Relaxed surfaces of CuAg31S16 (Amm2)

Miller indices refer to the conventional cell with roughly a = 15.0 Å, b = 9.2 Å, c = 14.0 Å. A slab's termination, or an adsorbate's site, needn't be the most stable one. Unless it was free, the lattice is the bulk crystal's, which may come from another functional.

A (001) slab (62 Ag, 2 Cu and 32 S atoms), relaxed in r2SCAN with the first 40 atoms held:
96
Lattice="9.4065 0 0 0 14.8935 0 0 0 28.0758" pbc="T T F"
Ag 2.356 3.711 11.492
Ag 7.051 3.711 11.492
Ag 2.356 11.183 11.492
Ag 7.051 11.183 11.492
Ag 4.703 5.547 12.177
Ag 4.703 9.347 12.177
Ag 4.703 1.814 12.299
Ag 0 1.857 12.278
Ag 0 5.582 12.268
Ag 0 9.311 12.268
Ag 0 13.036 12.278
Ag 4.703 13.079 12.299
Ag 2.359 0 12.914
Ag 7.047 0 12.914
Ag 2.331 7.447 12.975
Ag 7.075 7.447 12.975
S 4.703 7.447 13.69
S 0 0 13.847
S 0 7.447 13.818
S 4.703 0 13.907
S 2.355 3.746 14.168
S 7.051 3.746 14.168
S 2.355 11.147 14.168
S 7.051 11.147 14.168
Ag 0 3.656 14.971
Ag 4.703 3.758 15.017
Ag 4.703 11.136 15.017
Ag 0 11.238 14.971
Ag 2.394 1.86 15.684
Ag 7.012 1.86 15.684
Ag 2.343 5.59 15.727
Ag 7.063 5.59 15.727
Ag 2.343 9.304 15.727
Ag 7.063 9.304 15.727
Ag 2.394 13.033 15.684
Ag 7.012 13.033 15.684
Cu 4.703 0 16.35
Ag 4.703 7.447 16.345
Ag 0 7.447 16.523
Ag 0 0 16.558
S 2.353 3.717 7.153
S 7.054 3.717 7.153
S 2.353 11.176 7.153
S 7.054 11.176 7.153
Ag 0 3.748 7.902
Ag 4.703 3.692 7.87
Ag 0 11.145 7.902
Ag 4.703 11.201 7.87
Ag 2.312 1.927 8.738
Ag 7.095 1.927 8.738
Ag 2.362 5.517 8.723
Ag 7.044 5.517 8.723
Ag 2.362 9.376 8.723
Ag 7.044 9.376 8.723
Ag 2.312 12.967 8.738
Ag 7.095 12.967 8.738
Ag 0 7.447 9.593
Ag 4.703 7.447 9.579
Ag 4.703 0 9.762
Cu 0 0 9.921
S 2.185 0 10.167
S 7.222 0 10.167
S 2.353 7.447 10.162
S 7.053 7.447 10.162
S 4.703 3.619 10.701
S 0 3.724 10.727
S 0 11.17 10.727
S 4.703 11.274 10.701
S 2.587 0 17.178
S 6.82 0 17.178
S 2.373 7.447 17.264
S 7.033 7.447 17.264
S 0 3.73 17.751
S 4.703 3.751 17.814
S 4.703 11.142 17.814
S 0 11.163 17.751
Ag 2.347 3.733 18.357
Ag 7.06 3.733 18.357
Ag 2.347 11.161 18.357
Ag 7.06 11.161 18.357
Ag 0 1.782 19.146
Ag 0 13.111 19.146
Ag 4.703 1.81 19.24
Ag 0 5.654 19.211
Ag 0 9.24 19.211
Ag 4.703 13.084 19.24
Ag 4.703 5.659 19.274
Ag 4.703 9.234 19.274
Ag 2.368 0 20
Ag 7.039 0 20
Ag 2.361 7.447 20.088
Ag 7.045 7.447 20.088
S 0 0 20.718
S 4.703 0 20.811
S 0 7.447 20.794
S 4.703 7.447 20.86

A (010) slab (93 Ag, 3 Cu and 48 S atoms), relaxed in r2SCAN with the first 70 atoms held:
144
Lattice="13.9366 0 0 0 14.8935 0 0 0 28.5263" pbc="T T F"
Ag 6.292 0 11.919
Ag 13.26 0 11.904
Ag 10.49 1.86 11.869
Ag 0.746 3.711 11.907
S 5.038 3.746 11.915
Ag 7.715 3.711 11.916
S 12.006 3.746 11.908
Ag 3.48 5.59 11.903
Ag 10.448 5.59 11.92
S 1.937 7.447 11.93
Ag 6.231 7.447 11.891
S 8.905 7.447 11.893
Ag 13.2 7.447 11.932
Ag 3.48 9.304 11.903
Ag 10.448 9.304 11.92
S 5.038 11.147 11.915
S 12.006 11.147 11.908
Ag 0.746 11.183 11.907
Ag 7.715 11.183 11.916
Ag 10.49 13.033 11.869
Ag 3.522 1.86 11.954
Ag 3.522 13.033 11.954
S 2.005 0 12.145
Cu 2.856 0 14.263
S 5.299 0 14.263
Ag 9.616 0 14.263
S 12.327 0 14.263
Ag 6.907 1.814 14.263
Ag 13.896 1.857 14.263
S 8.517 3.616 14.263
S 1.519 3.723 14.263
Ag 11.203 3.656 14.263
Ag 4.189 3.758 14.263
Ag 7.029 5.547 14.263
Ag 13.906 5.582 14.263
Ag 2.861 7.447 14.263
S 5.516 7.447 14.263
Ag 9.652 7.447 14.263
S 12.357 7.447 14.263
Ag 7.029 9.347 14.263
Ag 13.906 9.311 14.263
Ag 4.189 11.136 14.263
S 1.519 11.17 14.263
Ag 11.203 11.238 14.263
S 8.517 11.277 14.263
Ag 13.896 13.036 14.263
Ag 6.907 13.079 14.263
S 2.005 0 16.382
Ag 6.292 0 16.607
Ag 13.26 0 16.622
Ag 3.522 1.86 16.572
Ag 0.746 3.711 16.619
S 5.038 3.746 16.611
Ag 7.715 3.711 16.611
S 12.006 3.746 16.618
Ag 3.48 5.59 16.623
Ag 10.448 5.59 16.606
S 1.937 7.447 16.596
Ag 6.231 7.447 16.635
S 8.905 7.447 16.634
Ag 13.2 7.447 16.594
Ag 3.48 9.304 16.623
Ag 10.448 9.304 16.606
S 5.038 11.147 16.611
S 12.006 11.147 16.618
Ag 0.746 11.183 16.619
Ag 7.715 11.183 16.611
Ag 3.522 13.033 16.572
Ag 10.49 1.86 16.657
Ag 10.49 13.033 16.657
S 11.922 3.701 6.252
S 11.922 11.192 6.252
S 9.395 7.447 7.106
Ag 10.7 1.958 7.194
Ag 10.667 5.454 7.152
Ag 10.667 9.439 7.152
Ag 10.7 12.936 7.194
S 9.49 0 7.709
Ag 13.605 3.705 7.845
Ag 13.605 11.188 7.845
Ag 7.153 0 7.917
Ag 7.224 7.447 7.977
S 5.195 0 9.418
S 1.558 3.65 9.433
S 5.257 7.447 9.436
S 1.558 11.243 9.433
S 8.227 3.706 9.523
Ag 10.908 3.726 9.469
Ag 9.845 7.447 9.541
S 12.646 7.447 9.549
S 8.227 11.188 9.523
Ag 10.908 11.167 9.469
S 12.447 0 9.587
Ag 0.229 1.639 9.642
Ag 4.017 3.657 9.641
Ag 0.342 5.74 9.636
Ag 2.772 7.447 9.572
Ag 0.342 9.154 9.636
Ag 4.017 11.237 9.641
Ag 0.229 13.254 9.642
Ag 2.704 0 9.703
Ag 6.525 2.039 9.668
Ag 6.519 5.364 9.655
Ag 6.519 9.53 9.655
Ag 6.525 12.855 9.668
Cu 10.028 0 9.848
S 8.936 0 11.818
S 8.936 0 16.709
Cu 10.028 0 18.678
Ag 2.704 0 18.824
S 12.447 0 18.94
Ag 0.229 1.639 18.884
Ag 6.525 2.039 18.858
Ag 4.017 3.657 18.885
Ag 6.519 5.364 18.872
Ag 0.342 5.74 18.891
Ag 0.342 9.154 18.891
Ag 6.519 9.53 18.872
Ag 4.017 11.237 18.885
Ag 6.525 12.855 18.858
Ag 0.229 13.254 18.884
S 8.227 3.706 19.004
Ag 2.772 7.447 18.955
Ag 9.845 7.447 18.986
S 12.646 7.447 18.977
S 8.227 11.188 19.004
S 5.195 0 19.108
S 1.558 3.65 19.093
Ag 10.908 3.726 19.057
S 5.257 7.447 19.09
S 1.558 11.243 19.093
Ag 10.908 11.167 19.057
Ag 7.224 7.447 20.549
Ag 7.153 0 20.609
Ag 13.605 3.705 20.681
Ag 13.605 11.188 20.681
S 9.49 0 20.817
Ag 10.7 1.958 21.333
Ag 10.7 12.936 21.333
Ag 10.667 5.454 21.374
S 9.395 7.447 21.421
Ag 10.667 9.439 21.374
S 11.922 3.701 22.275
S 11.922 11.192 22.275

A (001) slab (62 Ag, 2 Cu and 32 S atoms), relaxed in r2SCAN with the first 40 atoms held:
96
Lattice="9.4065 0 0 0 14.8935 0 0 0 27.9491" pbc="T T F"
Ag 4.703 3.656 11.482
Ag 0 3.758 11.528
Ag 0 11.136 11.528
Ag 4.703 11.238 11.482
Ag 2.309 1.86 12.195
Ag 7.097 1.86 12.195
Ag 2.36 5.59 12.238
Ag 7.047 5.59 12.238
Ag 2.36 9.304 12.238
Ag 7.047 9.304 12.238
Ag 2.309 13.033 12.195
Ag 7.097 13.033 12.195
Cu 0 0 12.861
Ag 0 7.447 12.856
Ag 4.703 7.447 13.034
Ag 4.703 0 13.069
S 2.119 0 13.712
S 7.288 0 13.712
S 2.333 7.447 13.781
S 7.074 7.447 13.781
S 4.703 3.616 14.168
S 0 3.723 14.199
S 0 11.17 14.199
S 4.703 11.277 14.168
Ag 2.356 3.711 14.971
Ag 7.051 3.711 14.971
Ag 2.356 11.183 14.971
Ag 7.051 11.183 14.971
Ag 4.703 5.547 15.657
Ag 0 5.582 15.748
Ag 0 9.311 15.748
Ag 4.703 9.347 15.657
Ag 4.703 1.814 15.779
Ag 0 1.857 15.758
Ag 0 13.036 15.758
Ag 4.703 13.079 15.779
Ag 2.359 0 16.393
Ag 7.047 0 16.393
Ag 2.331 7.447 16.454
Ag 7.075 7.447 16.454
S 4.703 3.701 7.148
S 4.703 11.192 7.148
S 0 3.602 7.191
S 0 11.292 7.191
Ag 2.358 3.684 7.883
Ag 7.049 3.684 7.883
Ag 2.358 11.209 7.883
Ag 7.049 11.209 7.883
Ag 4.703 1.914 8.744
Ag 0 5.47 8.694
Ag 4.703 5.514 8.714
Ag 0 9.424 8.694
Ag 4.703 9.38 8.714
Ag 4.703 12.979 8.744
Ag 0 1.895 8.87
Ag 0 12.999 8.87
Ag 2.361 7.447 9.557
Ag 7.045 7.447 9.557
Ag 2.335 0 9.655
Ag 7.071 0 9.655
S 0 7.447 10.073
S 4.703 0 10.21
S 4.703 7.447 10.157
S 0 0 10.382
S 2.353 3.749 10.691
S 7.053 3.749 10.691
S 2.353 11.144 10.691
S 7.053 11.144 10.691
S 4.703 7.447 17.163
S 0 0 17.291
S 0 7.447 17.287
S 4.703 0 17.36
S 2.351 3.78 17.768
S 7.056 3.78 17.768
S 2.351 11.113 17.768
S 7.056 11.113 17.768
Ag 0 3.676 18.348
Ag 0 11.217 18.348
Ag 4.703 3.809 18.371
Ag 4.703 11.084 18.371
Ag 2.423 1.817 19.154
Ag 6.983 1.817 19.154
Ag 2.345 5.674 19.247
Ag 7.061 5.674 19.247
Ag 2.345 9.22 19.247
Ag 7.061 9.22 19.247
Ag 2.423 13.076 19.154
Ag 6.983 13.076 19.154
Ag 0 0 19.996
Cu 4.703 0 20.001
Ag 4.703 7.447 19.975
Ag 0 7.447 20.171
S 2.555 0 20.683
S 6.852 0 20.683
S 2.367 7.447 20.843
S 7.039 7.447 20.843

A (102) slab (62 Ag, 2 Cu and 32 S atoms), relaxed in r2SCAN with the first 44 atoms held:
96
Lattice="9.4065 0 0 -4.7032 16.443 0 0 0 27.0233" pbc="T T F"
S 4.703 3.932 11.308
S -2.348 12.232 11.339
S 2.348 12.232 11.339
S 0 4.016 11.381
Ag 0 7.957 11.743
Ag -2.344 16.156 11.791
Ag 2.344 16.156 11.791
Ag 4.703 7.882 11.904
Ag 4.703 1.617 12.003
Ag 0 1.665 12.002
Ag -2.36 9.902 11.97
Ag 2.36 9.902 11.97
Ag 2.356 3.677 12.075
Ag 7.051 3.677 12.075
Ag 0 11.861 12.104
Ag 4.703 11.973 12.105
S 2.333 7.566 12.58
S 7.074 7.566 12.58
S 4.703 15.761 12.636
S 0 15.735 12.691
Ag 4.703 5.05 13.474
Ag -2.309 13.298 13.512
Ag 2.309 13.298 13.512
Ag 0 5.043 13.572
S 2.355 2.575 14.515
S 7.051 2.575 14.515
S 0 10.761 14.537
S 4.703 10.871 14.555
Cu 0 14.7 14.903
Ag 2.331 6.433 15.002
Ag 7.075 6.433 15.002
Ag 2.394 0.224 15.088
Ag 7.012 0.224 15.088
Ag 4.703 8.492 15.085
Ag 4.703 14.612 15.092
Ag 0 2.153 15.204
Ag 0 8.421 15.152
Ag -2.356 10.445 15.242
Ag 2.356 10.445 15.242
Ag 4.703 2.226 15.289
S 4.703 6.129 15.65
S -2.119 14.34 15.674
S 2.119 14.34 15.674
S 0 6.075 15.766
S 2.443 5.641 8.115
S 4.693 13.878 8.119
S 7.094 5.383 8.179
S -0.076 13.742 8.219
Ag 5.64 7.344 8.481
Ag -1.594 15.631 8.643
Ag 4.428 11.571 8.736
Ag 2.149 3.347 8.751
Ag 4.676 4.714 8.775
Ag 0.083 5.519 8.792
Ag -2.487 12.954 8.8
Ag 2.333 13.87 8.758
Ag 7.11 3.056 8.942
Ag 2.135 9.298 9.005
Ag -2.508 9.89 8.991
Ag -0.019 11.401 8.954
Ag 4.541 1.656 9.115
Cu 9.067 0.958 9.225
S -0.228 9.002 9.223
S 6.911 0.668 9.26
S 1.849 1.074 9.403
S 4.51 9.26 9.39
Ag 2.418 6.503 10.384
Ag 4.713 14.724 10.406
Ag 7.227 6.217 10.539
Ag 0.104 14.452 10.605
Ag 6.84 3.948 16.555
Ag 2.318 3.584 16.73
Ag 0.04 11.869 16.733
Ag 4.777 12.036 16.672
S 0.065 0.825 17.628
S 2.272 8.818 17.69
S -2.43 9.409 17.796
S 4.806 1.214 17.918
Ag 7.041 0.219 18.029
Ag 4.714 8.591 18.046
Ag 2.438 0.843 18.058
Ag 7.134 7.011 18.11
Ag -0.088 9.007 18.096
Ag -2.373 13.016 18.149
Ag 0.105 5.23 18.22
Ag 2.253 13.541 18.195
Ag 4.724 14.987 18.258
Ag -0.15 15.253 18.306
Ag 2.627 6.541 18.391
Ag 4.659 4.266 18.505
Ag 8.354 2.701 18.623
Ag 3.07 10.881 18.607
S 7.037 4.725 18.945
S -0.035 12.901 18.94
S 4.645 12.738 19.034
S 2.276 4.261 19.057
